Relaxed point defects in Ga2BiP (I-42d)

Each is one defect in a periodic cell, named by the atoms that it adds and removes. Nearby atoms may have rearranged, and its site needn't be the most stable one. Unless it was free, the lattice is the bulk crystal's, which may come from another functional.

One P vacancy (Bi12Ga24P11, charge -3), loosely relaxed in r2SCAN+rVV10:
47
Lattice="2.9387 -8.8161 -5.7886 2.9387 8.8161 -5.7886 8.8161 -2.9387 5.7886" pbc="T T T"
Bi 5.873 0.011 -11.514
Bi 5.971 -2.865 -8.619
Bi 5.795 2.813 -8.482
Ga 4.369 -4.577 -7.219
Ga 7.137 -0.624 -7.124
Ga 4.714 0.435 -6.928
Bi 8.726 -2.769 -5.93
Bi 3.081 2.748 -5.875
P 5.857 -5.819 -5.811
Bi 8.71 2.875 -5.704
Bi 3.011 -2.867 -5.594
Ga 6.755 1.009 -4.569
Ga 4.905 -0.95 -4.537
Ga 7.055 -4.289 -4.407
Ga 4.664 4.36 -4.356
Ga 4.684 -7.232 -4.299
Ga 12.922 -4.493 -4.313
Ga 10.589 -1.515 -4.343
P 5.902 -8.772 -2.954
P 5.842 -2.808 -2.992
Bi 8.831 0.011 -2.957
P 5.896 2.842 -2.975
Bi 8.778 -5.807 -2.906
P 11.789 -2.991 -2.9
Bi 2.897 -0.002 -2.887
P 11.765 2.91 -2.866
Ga 4.459 -4.11 -1.526
Ga 7.38 -1.77 -1.495
Ga 4.368 1.786 -1.474
Ga 7.295 4.091 -1.508
Ga 10.305 -9.999 -1.434
Ga 7.322 -7.577 -1.441
Ga 10.336 -4.165 -1.414
Ga 1.46 -1.746 -1.399
Ga 10.31 1.671 -1.436
P 8.82 -8.81 -0.004
P 2.964 -2.973 -0.014
P 8.836 -2.939 -0.001
Bi 5.872 -0.002 -0.048
P 8.8 2.912 -0.026
Ga 7.643 -4.455 1.412
Ga 4.13 -1.472 1.428
Ga 7.567 1.495 1.448
Ga 10.036 -7.41 1.51
Ga 10.007 -1.414 1.459
Bi 5.896 -2.949 2.883
P 8.793 0.062 2.895

One P vacancy (Bi12Ga24P11, charge +1), loosely relaxed in r2SCAN+rVV10:
47
Lattice="2.9387 -8.8161 -5.7886 2.9387 8.8161 -5.7886 8.8161 -2.9387 5.7886" pbc="T T T"
Bi 5.879 -2.976 -8.769
Ga 7.038 -0.94 -7.365
Ga 4.855 0.787 -7.26
Ga 4.427 -4.642 -7.214
Bi 8.716 -2.756 -5.879
Bi 3.101 2.712 -5.904
Bi 2.954 -8.768 -5.769
P 5.899 -5.797 -5.759
P 5.843 5.866 -5.824
Bi 3.14 -2.758 -5.703
Bi 8.577 2.758 -5.711
Ga 12.904 -4.444 -4.374
Ga 10.632 -1.45 -4.38
Ga 4.692 4.318 -4.413
Ga 4.751 -7.287 -4.341
Ga 7.117 -4.31 -4.331
Ga 4.96 -1.077 -4.255
Ga 6.719 1.081 -4.258
P 5.859 -8.798 -2.917
Bi 2.932 -5.874 -2.918
Bi 8.815 -5.839 -2.859
P 11.815 -2.951 -2.889
P 5.895 -2.891 -2.875
Bi 8.844 -0.064 -2.876
P 5.826 2.905 -2.896
P 11.721 2.921 -2.922
Bi 8.782 5.898 -2.896
Bi 2.885 0.042 -2.813
Ga 10.316 -9.989 -1.475
Ga 4.402 -4.123 -1.477
Ga 7.313 4.117 -1.481
Ga 7.295 -7.593 -1.43
Ga 10.326 -4.116 -1.426
Ga 1.395 -1.78 -1.43
Ga 7.367 -1.782 -1.397
Ga 10.311 1.702 -1.442
Ga 4.391 1.78 -1.382
P 8.861 -8.763 -0.047
P 8.804 -2.999 0.028
Bi 5.879 -0.002 0.027
P 8.78 2.912 -0.027
Ga 10.038 -7.269 1.404
Ga 7.517 -4.466 1.428
Ga 4.081 -1.485 1.429
Ga 9.998 -1.484 1.452
Ga 7.612 1.487 1.482
P 8.85 0.047 2.889

One P vacancy (Bi12Ga24P11, charge -1), relaxed in r2SCAN+rVV10:
47
Lattice="2.9387 -8.8161 -5.7886 2.9387 8.8161 -5.7886 8.8161 -2.9387 5.7886" pbc="T T T"
Bi 5.88 -3.017 -8.797
Ga 6.955 -0.902 -7.427
Ga 4.817 0.772 -7.314
Ga 4.384 -4.604 -7.196
Bi 8.679 -2.726 -5.929
Bi 3.108 2.675 -5.882
P 5.895 -5.794 -5.785
Bi 14.667 -2.913 -5.75
Bi 8.593 2.757 -5.685
Bi 3.158 -2.72 -5.648
Ga 4.711 -7.251 -4.37
Ga 12.889 -4.476 -4.371
Ga 7.107 -4.292 -4.352
Ga 10.602 -1.452 -4.415
Ga 4.708 4.314 -4.42
Ga 5.04 -0.987 -4.222
Ga 6.708 1.044 -4.22
P 5.829 -8.787 -2.955
P 11.778 -2.947 -2.952
Bi 2.934 -5.866 -2.89
Bi 8.798 -5.827 -2.864
P 5.903 -2.87 -2.871
Bi 8.86 -0.053 -2.866
P 5.852 2.902 -2.889
P 11.745 2.912 -2.875
Bi 8.793 5.889 -2.902
Bi 2.907 0.017 -2.803
Ga 10.305 -9.989 -1.472
Ga 7.269 -7.593 -1.452
Ga 4.451 -4.133 -1.46
Ga 7.306 4.128 -1.468
Ga 10.357 -4.125 -1.422
Ga 1.426 -1.75 -1.396
Ga 7.411 -1.807 -1.394
Ga 10.337 1.654 -1.422
Ga 4.379 1.797 -1.402
P 8.843 -8.75 -0.06
P 2.941 -2.97 -0.028
Bi 5.874 -0.01 -0.008
P 8.782 2.888 -0.038
P 8.827 -3.015 0.061
Ga 10.067 -7.287 1.426
Ga 4.087 -1.471 1.428
Ga 7.548 -4.494 1.453
Ga 10.019 -1.474 1.482
Ga 7.577 1.479 1.471
P 8.827 0.047 2.894

One P vacancy (Bi12Ga24P11, charge -4, atomic moments summing to 0.7 μB), loosely relaxed in r2SCAN+rVV10:
47
Lattice="2.9387 -8.8161 -5.7886 2.9387 8.8161 -5.7886 8.8161 -2.9387 5.7886" pbc="T T T"
Bi 5.886 -0.006 -11.527
Bi 5.935 -2.867 -8.61
Bi 5.797 2.828 -8.486
Ga 4.352 -4.595 -7.203
Ga 7.101 -0.692 -7.089
Ga 4.767 0.551 -6.827
Bi 8.717 -2.79 -5.899
Bi 3.033 2.848 -5.929
P 5.844 -5.847 -5.797
P 11.754 -0.015 -5.793
Bi 8.737 2.85 -5.654
Bi 2.99 -2.873 -5.598
Ga 6.595 1.075 -4.675
Ga 5.042 -1.105 -4.584
Ga 7.07 -4.344 -4.376
Ga 4.631 4.39 -4.352
Ga 4.677 -7.264 -4.278
Ga 12.906 -4.467 -4.307
Ga 10.574 -1.52 -4.324
Bi 2.964 -0.04 -2.959
Bi 8.77 0.067 -3.036
P 5.864 2.875 -2.964
P 5.898 -8.802 -2.932
Bi 8.804 -5.832 -2.875
P 5.864 -2.892 -2.931
P 11.829 -2.939 -2.875
P 11.762 2.93 -2.872
Ga 4.482 -4.161 -1.464
Ga 7.418 -1.759 -1.526
Ga 10.241 1.723 -1.458
Ga 4.351 1.778 -1.487
Ga 7.241 4.127 -1.485
Ga 10.302 -10.02 -1.439
Ga 7.319 -7.595 -1.429
Ga 10.365 -4.134 -1.424
Ga 1.499 -1.733 -1.428
Bi 5.886 0 -0.072
P 2.976 -2.967 -0.006
P 8.867 -2.907 -0.011
P 8.758 2.952 -0.02
Ga 7.678 -4.442 1.382
Ga 4.153 -1.458 1.425
Ga 10.059 -1.395 1.444
Ga 7.574 1.485 1.447
Ga 10.023 -7.411 1.502
Bi 5.898 -2.967 2.874
P 8.8 0.038 2.892

One P vacancy (Bi12Ga24P11, charge -2, atomic moments summing to 0.6 μB), loosely relaxed in r2SCAN+rVV10:
47
Lattice="2.9387 -8.8161 -5.7886 2.9387 8.8161 -5.7886 8.8161 -2.9387 5.7886" pbc="T T T"
Bi 5.866 0.015 -11.537
Bi 5.899 -2.966 -8.715
Bi 5.835 2.904 -8.593
Ga 6.995 -0.821 -7.294
Ga 4.359 -4.61 -7.191
Ga 4.8 0.683 -7.15
Bi 8.692 -2.745 -5.916
Bi 3.101 2.723 -5.869
P 5.873 -5.819 -5.791
Bi 8.663 2.817 -5.689
Bi 3.078 -2.797 -5.617
Ga 7.084 -4.304 -4.371
Ga 10.587 -1.48 -4.37
Ga 5.025 -0.996 -4.426
Ga 6.702 1.069 -4.428
Ga 4.701 4.341 -4.375
Ga 4.689 -7.252 -4.331
Ga 12.908 -4.471 -4.343
P 5.844 -8.79 -2.938
Bi 8.793 -5.824 -2.876
P 11.792 -2.957 -2.917
P 5.882 -2.85 -2.921
Bi 2.935 -0.015 -2.866
Bi 8.826 -0.003 -2.925
P 5.875 2.883 -2.909
P 11.747 2.916 -2.868
Ga 10.297 -9.997 -1.452
Ga 4.47 -4.12 -1.477
Ga 7.304 4.119 -1.477
Ga 7.286 -7.59 -1.448
Ga 10.355 -4.144 -1.417
Ga 7.408 -1.786 -1.45
Ga 1.456 -1.746 -1.41
Ga 10.308 1.668 -1.434
Ga 4.37 1.784 -1.434
P 8.819 -8.786 -0.032
P 2.955 -2.969 -0.015
P 8.844 -2.969 0.029
Bi 5.877 -0.01 -0.024
P 8.786 2.906 -0.018
Ga 7.602 -4.468 1.421
Ga 4.107 -1.468 1.437
Ga 10.029 -7.342 1.455
Ga 10.033 -1.454 1.479
Ga 7.574 1.481 1.466
Bi 5.875 -2.941 2.884
P 8.81 0.041 2.895

One Bi vacancy (Bi11Ga24P12, charge +3), relaxed in r2SCAN+rVV10:
47
Lattice="2.9387 -8.8161 -5.7886 2.9387 8.8161 -5.7886 8.8161 -2.9387 5.7886" pbc="T T T"
Bi 5.948 -2.927 -8.693
Bi 5.804 2.906 -8.66
Ga 4.368 -4.642 -7.23
Ga 7.345 -1.141 -7.215
Ga 4.379 1.122 -7.194
P 5.89 -5.842 -5.854
Bi 2.939 -2.902 -5.782
Bi 8.798 -2.927 -5.801
P 5.867 -0.008 -5.771
P 11.735 0.002 -5.76
Bi 8.816 2.933 -5.75
P 5.914 5.845 -5.744
Ga 4.694 4.359 -4.36
Ga 7.052 -4.384 -4.34
Ga 4.683 -1.466 -4.314
Ga 10.531 -1.479 -4.349
Ga 7.054 1.45 -4.324
Ga 4.918 -7.073 -4.131
Ga 12.724 -4.678 -4.143
P 5.895 -8.828 -2.906
Bi 8.815 -5.86 -2.908
P 5.866 -2.934 -2.899
P 11.75 -2.934 -2.929
Bi 8.821 -0.003 -2.895
Bi 2.918 0.081 -2.889
P 5.876 2.933 -2.908
Bi 8.83 5.8 -2.902
Ga 10.026 -9.792 -1.675
Ga 1.746 -1.965 -1.651
Ga 4.44 -4.155 -1.463
Ga 10.286 -4.122 -1.454
Ga 7.35 -1.763 -1.465
Ga 10.319 1.716 -1.454
Ga 7.343 -7.601 -1.445
Ga 4.449 1.765 -1.432
Ga 7.287 4.124 -1.43
P 8.814 2.917 -0.078
P 8.821 -2.937 -0.034
Bi 5.896 0 -0.035
Bi 11.748 -0.023 0.004
Ga 10.021 -7.329 1.412
Ga 7.692 -4.404 1.419
Ga 9.948 -1.464 1.424
Ga 4.174 -1.441 1.432
Ga 7.611 1.483 1.426
P 8.829 -5.887 2.896
P 8.814 0.018 2.885

One Bi vacancy (Bi11Ga24P12, charge -3), loosely relaxed in r2SCAN+rVV10:
47
Lattice="2.9387 -8.8161 -5.7886 2.9387 8.8161 -5.7886 8.8161 -2.9387 5.7886" pbc="T T T"
Bi 5.781 -2.793 -8.885
Ga 4.444 -4.632 -7.354
Ga 7.325 -1.217 -7.304
Ga 4.392 1.183 -7.313
P 5.851 -5.878 -5.891
Bi 8.824 -2.958 -5.828
P 5.838 -0.022 -5.813
Bi 2.957 2.919 -5.788
P 5.855 5.894 -5.722
Ga 13.317 -4.035 -5.081
Ga 4.296 -7.648 -5.048
Ga 7.035 -4.45 -4.381
Ga 7.065 1.448 -4.388
Ga 4.632 -1.454 -4.302
Ga 10.573 -1.444 -4.343
Ga 4.683 4.427 -4.285
P 11.894 -2.97 -3.1
P 5.734 -8.765 -3.029
Bi 3.006 -5.979 -3.028
Bi 8.83 -5.886 -2.908
P 5.864 -2.953 -2.908
Bi 8.785 -0.032 -2.882
P 5.89 2.905 -2.919
Bi 2.813 -0.104 -2.727
Ga 7.286 -7.661 -1.495
Ga 4.332 -4.136 -1.471
Ga 10.392 -4.097 -1.538
Ga 4.386 1.732 -1.509
Ga 10.293 1.747 -1.48
Ga 7.397 4.084 -1.489
Ga 7.308 -1.775 -1.393
Ga 10.636 -10.267 -0.767
Ga 1.116 -1.411 -0.737
P 8.829 -8.773 0.032
Bi 11.752 -5.891 -0.012
Bi 5.899 -5.834 0.023
P 8.865 -2.957 -0.027
P 8.867 2.928 -0.015
Bi 5.843 -0.001 0.052
Ga 7.669 -4.37 1.527
Ga 10.03 -1.496 1.504
Ga 7.692 1.423 1.493
Ga 9.972 -7.301 1.567
Ga 4.126 -1.525 1.583
P 8.799 -0.124 3.011
P 8.887 -5.728 3.065
Bi 6.028 -2.846 3.085

One Bi vacancy (Bi11Ga24P12, charge +1), relaxed in r2SCAN+rVV10:
47
Lattice="2.9387 -8.8161 -5.7886 2.9387 8.8161 -5.7886 8.8161 -2.9387 5.7886" pbc="T T T"
Bi 5.945 -2.935 -8.654
Ga 4.453 1.203 -7.251
Ga 4.389 -4.685 -7.223
Ga 7.391 -1.147 -7.21
P 5.804 -5.991 -5.853
Bi 2.929 -2.929 -5.766
P 5.894 0.017 -5.782
Bi 2.974 2.953 -5.815
Bi 8.748 -2.967 -5.741
P 11.73 0.088 -5.702
Ga 4.531 -7.901 -4.911
Ga 4.72 -1.488 -4.36
Ga 4.723 4.414 -4.377
Ga 6.975 -4.536 -4.338
Ga 10.524 -1.462 -4.347
Ga 7.104 1.474 -4.333
Ga 12.737 -4.665 -4.115
Bi 3.013 -6.083 -3.108
P 5.833 -8.86 -2.99
Bi 8.823 -5.89 -2.908
P 5.878 -2.964 -2.924
P 11.754 -2.912 -2.908
Bi 2.964 0.032 -2.927
Bi 8.844 0.029 -2.854
P 5.922 2.98 -2.925
Bi 8.893 5.828 -2.822
Ga 10.068 -9.753 -1.578
Ga 4.358 -4.184 -1.555
Ga 7.284 -7.624 -1.51
Ga 4.407 1.819 -1.539
Ga 10.379 1.81 -1.465
Ga 10.289 -4.126 -1.448
Ga 7.33 -1.759 -1.446
Ga 7.303 4.157 -1.403
Ga 1.546 -1.285 -1.016
Bi 5.834 0.017 -0.058
P 8.822 2.922 -0.054
Bi 5.896 -5.831 0.013
P 2.971 -2.922 0.007
P 8.827 -2.932 -0.021
Ga 10.019 -1.467 1.419
Ga 7.602 1.448 1.403
Ga 7.741 -4.416 1.495
Ga 4.205 -1.513 1.494
Ga 10.044 -7.269 1.619
P 8.824 0.004 2.88
P 8.969 -5.664 3.115

One Bi vacancy (Bi11Ga24P12, charge -1), loosely relaxed in r2SCAN+rVV10:
47
Lattice="2.9387 -8.8161 -5.7886 2.9387 8.8161 -5.7886 8.8161 -2.9387 5.7886" pbc="T T T"
Bi 5.786 -2.768 -8.891
Ga 4.42 -4.628 -7.342
Ga 7.316 -1.216 -7.283
Ga 4.384 1.171 -7.285
P 5.862 -5.881 -5.896
Bi 8.809 -2.961 -5.819
P 5.851 -0.012 -5.8
Bi 2.963 2.945 -5.79
P 11.746 0.06 -5.668
P 5.855 5.884 -5.748
Ga 13.179 -3.96 -4.976
Ga 4.543 -7.773 -4.935
Ga 7.05 -4.472 -4.377
Ga 7.069 1.451 -4.367
Ga 4.689 -1.496 -4.338
Ga 10.527 -1.451 -4.305
Ga 4.674 4.444 -4.295
Bi 2.993 -6.063 -3.073
P 11.828 -2.962 -3.029
P 5.813 -8.805 -2.949
Bi 8.833 -5.894 -2.892
P 5.883 -2.972 -2.913
P 5.888 2.931 -2.923
Bi 2.908 -0.045 -2.834
Bi 8.786 0.002 -2.845
Bi 8.855 5.848 -2.826
Ga 7.327 -7.649 -1.482
Ga 4.348 -4.19 -1.54
Ga 10.353 -4.107 -1.507
Ga 4.4 1.767 -1.521
Ga 7.31 -1.78 -1.4
Ga 10.295 1.787 -1.438
Ga 7.356 4.05 -1.436
Ga 10.281 -10.237 -1.103
Ga 1.363 -1.279 -0.882
Bi 5.903 -5.852 0.033
Bi 11.748 -5.88 -0.004
P 8.852 -2.953 -0.017
Bi 5.843 0.004 0.026
P 8.848 2.928 0.038
Ga 7.71 -4.405 1.512
Ga 4.127 -1.498 1.52
Ga 10.019 -1.483 1.482
Ga 7.653 1.405 1.51
Ga 10.03 -7.263 1.616
P 8.776 -0.156 3.05
P 8.914 -5.674 3.152

One Bi vacancy (Bi11Ga24P12, charge -2, atomic moments summing to 0.7 μB), loosely relaxed in r2SCAN+rVV10:
47
Lattice="2.9387 -8.8161 -5.7886 2.9387 8.8161 -5.7886 8.8161 -2.9387 5.7886" pbc="T T T"
Bi 5.796 -2.806 -8.863
Ga 4.434 -4.635 -7.343
Ga 7.319 -1.204 -7.295
Ga 4.395 1.17 -7.306
P 5.863 -5.871 -5.887
Bi 8.821 -2.959 -5.835
P 5.833 -0.022 -5.796
Bi 2.959 2.924 -5.8
P 5.842 5.901 -5.709
Ga 4.318 -7.632 -5.03
Ga 13.305 -4.066 -5.048
Ga 7.037 -4.442 -4.383
Ga 10.571 -1.449 -4.356
Ga 7.067 1.449 -4.386
Ga 4.638 -1.467 -4.301
Ga 4.68 4.413 -4.295
P 11.894 -2.968 -3.099
P 5.739 -8.763 -3.011
Bi 2.994 -5.981 -3.01
Bi 8.837 -5.877 -2.911
P 5.867 -2.953 -2.902
Bi 8.789 -0.032 -2.888
P 5.891 2.905 -2.916
Bi 2.818 -0.097 -2.731
Ga 7.301 -7.644 -1.508
Ga 4.334 -4.133 -1.48
Ga 10.396 -4.099 -1.537
Ga 4.387 1.736 -1.512
Ga 10.283 1.745 -1.479
Ga 7.393 4.076 -1.486
Ga 7.32 -1.778 -1.401
Ga 10.613 -10.273 -0.839
Ga 1.13 -1.395 -0.779
P 8.838 -8.77 0.05
Bi 11.749 -5.888 -0.003
Bi 5.898 -5.832 0.031
P 8.872 -2.954 -0.032
Bi 5.844 -0.009 0.042
P 8.854 2.912 -0.002
Ga 7.674 -4.364 1.516
Ga 10.037 -1.494 1.497
Ga 7.67 1.412 1.491
Ga 9.985 -7.291 1.58
Ga 4.125 -1.502 1.568
P 8.798 -0.128 3.017
P 8.873 -5.72 3.08
Bi 6.01 -2.86 3.074

One Bi vacancy (Bi11Ga24P12, charge -4, atomic moments summing to 0.6 μB), loosely relaxed in r2SCAN+rVV10:
47
Lattice="2.9387 -8.8161 -5.7886 2.9387 8.8161 -5.7886 8.8161 -2.9387 5.7886" pbc="T T T"
Bi 5.789 -2.782 -8.896
Ga 4.453 -4.619 -7.368
Ga 7.338 -1.228 -7.294
Ga 4.404 1.198 -7.329
P 5.823 -5.894 -5.891
Bi 8.809 -2.975 -5.798
P 5.839 -0.021 -5.817
P 11.797 -0.01 -5.753
Bi 2.971 2.927 -5.801
P 5.868 5.902 -5.738
Ga 4.276 -7.736 -5.049
Ga 13.326 -3.948 -5.038
Ga 7.012 -4.477 -4.368
Ga 7.069 1.454 -4.394
Ga 10.573 -1.46 -4.326
Ga 4.617 -1.444 -4.303
Ga 4.692 4.443 -4.299
Bi 3.024 -5.989 -3.068
P 5.771 -8.775 -2.987
P 11.841 -2.984 -3.034
Bi 8.821 -5.902 -2.892
P 5.849 -2.955 -2.905
Bi 8.781 -0.027 -2.878
P 5.895 2.919 -2.926
Bi 2.802 -0.094 -2.728
Ga 7.332 -7.737 -1.474
Ga 4.325 -4.163 -1.472
Ga 10.336 -4.078 -1.5
Ga 4.385 1.742 -1.51
Ga 10.297 1.759 -1.481
Ga 7.4 4.108 -1.492
Ga 7.284 -1.763 -1.386
Ga 10.727 -10.27 -0.794
Ga 1.074 -1.411 -0.749
Bi 5.921 -5.869 -0.011
Bi 11.735 -5.89 -0.014
P 8.821 -2.946 0.005
P 8.886 2.974 -0.026
Bi 5.845 0.025 0.069
Ga 7.637 -4.397 1.532
Ga 10.03 -1.469 1.494
Ga 7.725 1.478 1.459
Ga 9.959 -7.324 1.554
Ga 4.139 -1.534 1.593
P 8.888 -5.761 3.025
P 8.795 -0.064 2.957
Bi 6.048 -2.837 3.1

One Ga vacancy (Bi12Ga23P12, charge -3), loosely relaxed in r2SCAN+rVV10:
47
Lattice="2.9387 -8.8161 -5.7886 2.9387 8.8161 -5.7886 8.8161 -2.9387 5.7886" pbc="T T T"
Bi 5.848 -2.886 -8.692
Ga 4.506 1.266 -7.352
Ga 4.466 -4.697 -7.24
Ga 7.43 -1.19 -7.236
P 5.752 -5.988 -5.773
P 5.889 0 -5.826
Bi 2.971 2.917 -5.811
Bi 8.795 -2.989 -5.745
Bi 3.205 -8.591 -5.466
Ga 12.991 -4.316 -4.468
Ga 6.961 -4.502 -4.39
Ga 4.673 -1.452 -4.376
Ga 10.585 -1.478 -4.357
Ga 7.068 1.485 -4.374
Ga 4.669 4.447 -4.33
Bi 3.158 -6.017 -3.182
P 5.78 -8.747 -2.94
Bi 8.772 -5.903 -2.88
P 5.851 -2.951 -2.925
P 11.771 -2.94 -2.913
Bi 2.931 -0.025 -2.86
Bi 8.806 -0.006 -2.905
P 5.881 2.952 -2.92
Ga 7.312 -7.759 -1.461
Ga 4.304 -4.167 -1.528
Ga 10.294 -4.13 -1.464
Ga 7.355 4.135 -1.455
Ga 7.299 -1.753 -1.445
Ga 10.291 1.744 -1.443
Ga 4.355 1.839 -1.448
Ga 10.406 -10.071 -1.326
Ga 1.366 -1.682 -1.298
Bi 5.887 -5.874 -0.063
P 8.857 -8.812 0.016
Bi 11.725 -5.905 0.004
P 2.944 -2.937 0
P 8.805 -2.94 -0.018
Bi 5.829 0.019 0.001
P 8.82 2.931 -0.008
Ga 7.591 -4.402 1.444
Ga 10.013 -1.481 1.457
Ga 4.067 -1.441 1.529
Ga 7.618 1.47 1.455
Ga 10.023 -7.388 1.594
P 8.796 -5.825 2.924
Bi 5.906 -2.896 2.934
P 8.82 0.002 2.891

One interstitial P atom (Bi12Ga24P13, charge +1), loosely relaxed in r2SCAN+rVV10:
49
Lattice="2.9387 -8.8161 -5.7886 2.9387 8.8161 -5.7886 8.8161 -2.9387 5.7886" pbc="T T T"
P 8.787 0.004 -8.678
Bi 5.976 -2.948 -8.584
Ga 4.458 -4.738 -7.23
Ga 7.378 -1.148 -7.16
Ga 4.372 1.347 -7.172
Ga 3.875 6.662 -6.877
Bi 8.938 -3.013 -5.88
Bi 3.062 -2.857 -5.911
P 5.916 -5.877 -5.769
P 5.838 0.053 -5.81
P 5.847 5.823 -5.797
Bi 14.639 -2.882 -5.697
Bi 3.062 2.719 -5.215
Ga 7.098 -4.338 -4.382
Ga 10.596 -1.475 -4.412
Ga 7.032 1.527 -4.417
Ga 4.709 -7.305 -4.311
Ga 4.637 -1.348 -4.29
Ga 4.943 4.43 -4.123
Ga 12.984 -4.238 -4.032
Bi 8.658 -0.155 -3.093
Bi 2.904 -5.821 -2.947
Bi 8.788 -5.823 -2.876
P 5.885 -2.87 -2.95
Bi 8.835 5.827 -2.923
P 11.7 -2.76 -2.785
P 6.025 2.861 -2.76
Bi 2.839 -0.193 -2.608
Ga 10.278 1.692 -2.254
Ga 7.311 -7.606 -1.466
Ga 4.384 -4.063 -1.547
Ga 4.39 1.72 -1.451
Ga 10.219 -10.036 -1.427
Ga 10.281 -4.08 -1.449
Ga 7.261 -1.718 -1.381
Ga 7.618 3.955 -1.381
P 8.789 -8.789 -0.054
Bi 5.817 -5.833 -0.095
P 8.821 -2.877 -0.053
P 10.922 2.158 -0.117
Bi 5.851 0.023 0.089
P 8.953 2.942 0.386
Ga 10.137 -7.319 1.202
Ga 7.601 -4.352 1.274
Ga 4.063 -1.504 1.476
Ga 7.604 1.424 1.611
Ga 9.888 -1.696 1.698
P 8.94 -5.8 2.533
P 8.799 -0.053 2.989

One interstitial P atom (Bi12Ga24P13, charge +3), loosely relaxed in r2SCAN+rVV10:
49
Lattice="2.9387 -8.8161 -5.7886 2.9387 8.8161 -5.7886 8.8161 -2.9387 5.7886" pbc="T T T"
Bi 5.749 -2.847 -8.646
Ga 4.241 1.757 -7.679
Ga 7.195 -0.994 -7.318
Ga 4.525 -4.773 -7.16
P 5.805 0.6 -6.189
Bi 8.547 -2.864 -5.85
P 11.653 -0.169 -5.867
P 6.045 -5.964 -5.787
P 5.891 5.87 -5.776
Bi 8.894 2.826 -5.692
P 4.061 -0.479 -5.438
Ga 4.827 -7.485 -4.487
Ga 10.355 -1.545 -4.45
Ga 12.924 -4.368 -4.442
Ga 6.983 1.543 -4.307
Ga 4.589 4.508 -4.319
Ga 7.202 -4.531 -4.235
Ga 4.549 -2.256 -4.104
Bi 3.243 -5.647 -3.179
P 11.797 -2.798 -3.064
P 5.926 -8.803 -2.898
Bi 8.739 0.014 -2.933
Bi 2.957 0.108 -2.945
P 5.849 3.061 -2.942
P 11.652 2.91 -2.847
Bi 9.095 -5.732 -2.657
P 6.043 -3.148 -2.657
Ga 10.337 -10.018 -1.479
Ga 7.43 -7.571 -1.509
Ga 1.541 -1.875 -1.536
Ga 4.628 1.736 -1.451
Ga 7.456 -1.737 -1.372
Ga 10.063 1.859 -1.42
Ga 7.235 4.273 -1.448
Ga 4.493 -4.211 -1.226
Ga 10.741 -3.808 -1.186
Bi 0.095 -0.042 -0.127
Bi 11.632 0.186 -0.033
P 8.66 3.052 -0.004
P 8.937 -2.919 0.06
Bi 5.973 -0.008 0.087
Bi 11.543 -6.509 0.301
Ga 7.669 -4.383 1.439
Ga 4.137 -1.468 1.444
Ga 9.971 -1.36 1.464
Ga 7.657 1.556 1.545
Ga 9.509 -7.679 1.668
Bi 5.894 -2.928 2.877
P 8.86 0.059 2.931

One interstitial P atom (Bi12Ga24P13, charge -1), loosely relaxed in r2SCAN+rVV10:
49
Lattice="2.9387 -8.8161 -5.7886 2.9387 8.8161 -5.7886 8.8161 -2.9387 5.7886" pbc="T T T"
Bi 5.859 -3.041 -8.862
Ga 7.26 -1.072 -7.735
Ga 4.195 1.215 -7.595
Ga 4.389 -4.617 -7.236
P 6.188 0.642 -6.632
Bi 8.605 -2.727 -5.907
P 5.858 -5.805 -5.808
Bi 3.033 2.833 -5.76
P 5.905 5.817 -5.796
Bi 14.649 -2.935 -5.737
Bi 8.704 2.689 -5.608
P 6.381 -0.553 -4.858
Ga 10.469 -1.394 -4.504
Ga 4.714 -7.302 -4.395
Ga 12.862 -4.444 -4.356
Ga 4.803 4.287 -4.373
Ga 7.027 -4.315 -4.343
Ga 4.521 -1.538 -3.996
Ga 7.178 1.291 -3.725
P 6.024 -8.8 -3.124
Bi 2.88 -5.8 -3.067
P 11.54 -2.962 -3.109
Bi 8.751 -5.841 -2.916
Bi 8.828 5.844 -2.884
P 5.916 2.997 -2.763
P 5.795 -3.09 -2.724
Bi 2.797 0.061 -2.748
Bi 9.107 -0.097 -2.581
Ga 10.299 -10.004 -1.492
Ga 7.296 -7.627 -1.48
Ga 10.206 -4.062 -1.494
Ga 7.348 -1.838 -1.435
Ga 4.381 1.819 -1.42
Ga 4.387 -4.359 -1.328
Ga 1.411 -1.798 -1.346
Ga 10.471 1.794 -1.268
Ga 7.286 4.252 -1.29
P 8.832 -8.779 -0.094
Bi 11.773 -5.717 -0.056
Bi 5.924 0.023 -0.095
P 8.803 2.928 -0.044
P 8.771 -2.996 0.056
Ga 10.002 -7.232 1.299
Ga 4.252 -1.517 1.336
Ga 7.567 -4.512 1.445
Ga 7.597 1.507 1.441
Ga 9.948 -1.465 1.452
P 8.84 -5.891 2.896
P 8.809 0.052 2.877

One interstitial P atom (Bi12Ga24P13, charge -3), loosely relaxed in r2SCAN+rVV10:
49
Lattice="2.9387 -8.8161 -5.7886 2.9387 8.8161 -5.7886 8.8161 -2.9387 5.7886" pbc="T T T"
Bi 5.854 -0.228 -11.294
Bi 6.229 -2.905 -8.554
Bi 5.877 2.831 -8.605
Ga 4.546 -4.694 -7.326
Ga 7.546 -1.084 -7.071
Ga 4.515 0.911 -7.133
P 5.929 -5.906 -5.793
Bi 2.997 -3.007 -5.763
P 6.007 -0.103 -5.694
P 11.829 -0.057 -5.706
Bi 8.845 2.869 -5.747
Bi 8.866 -2.813 -5.644
Ga 12.322 -4.528 -4.708
Ga 4.488 4.259 -4.611
Ga 4.738 -7.351 -4.315
Ga 7.144 -4.478 -4.311
Ga 4.733 -1.54 -4.283
Ga 7.117 1.38 -4.233
Ga 10.678 -1.452 -4.141
P 5.716 2.909 -3.149
P 5.969 -8.8 -2.87
Bi 8.952 -5.966 -2.906
P 11.825 -3.076 -2.881
P 5.928 -3.022 -2.858
Bi 2.973 -0.03 -2.859
P 11.694 2.91 -2.81
Bi 8.885 0.028 -2.705
Ga 6.821 4.56 -1.935
Ga 4.477 1.778 -1.48
Ga 7.458 -7.667 -1.399
Ga 4.435 -4.195 -1.429
Ga 10.302 -4.164 -1.388
Ga 1.457 -1.755 -1.405
Ga 7.333 -1.79 -1.371
Ga 10.45 -10.143 -1.243
Ga 9.965 2.133 -1.24
P 8.007 3.268 -0.522
Bi 11.67 -0.18 -0.42
P 2.957 -2.989 -0.03
P 8.823 -2.99 0.045
Bi 5.959 0.087 0.024
P 10.259 2.107 1.138
Ga 10.095 -1.462 1.428
Ga 4.151 -1.421 1.36
Ga 7.953 1.532 1.397
Ga 7.623 -4.437 1.492
Ga 10.008 -7.367 1.558
Bi 5.914 -2.807 2.846
P 8.85 -0.13 3.001
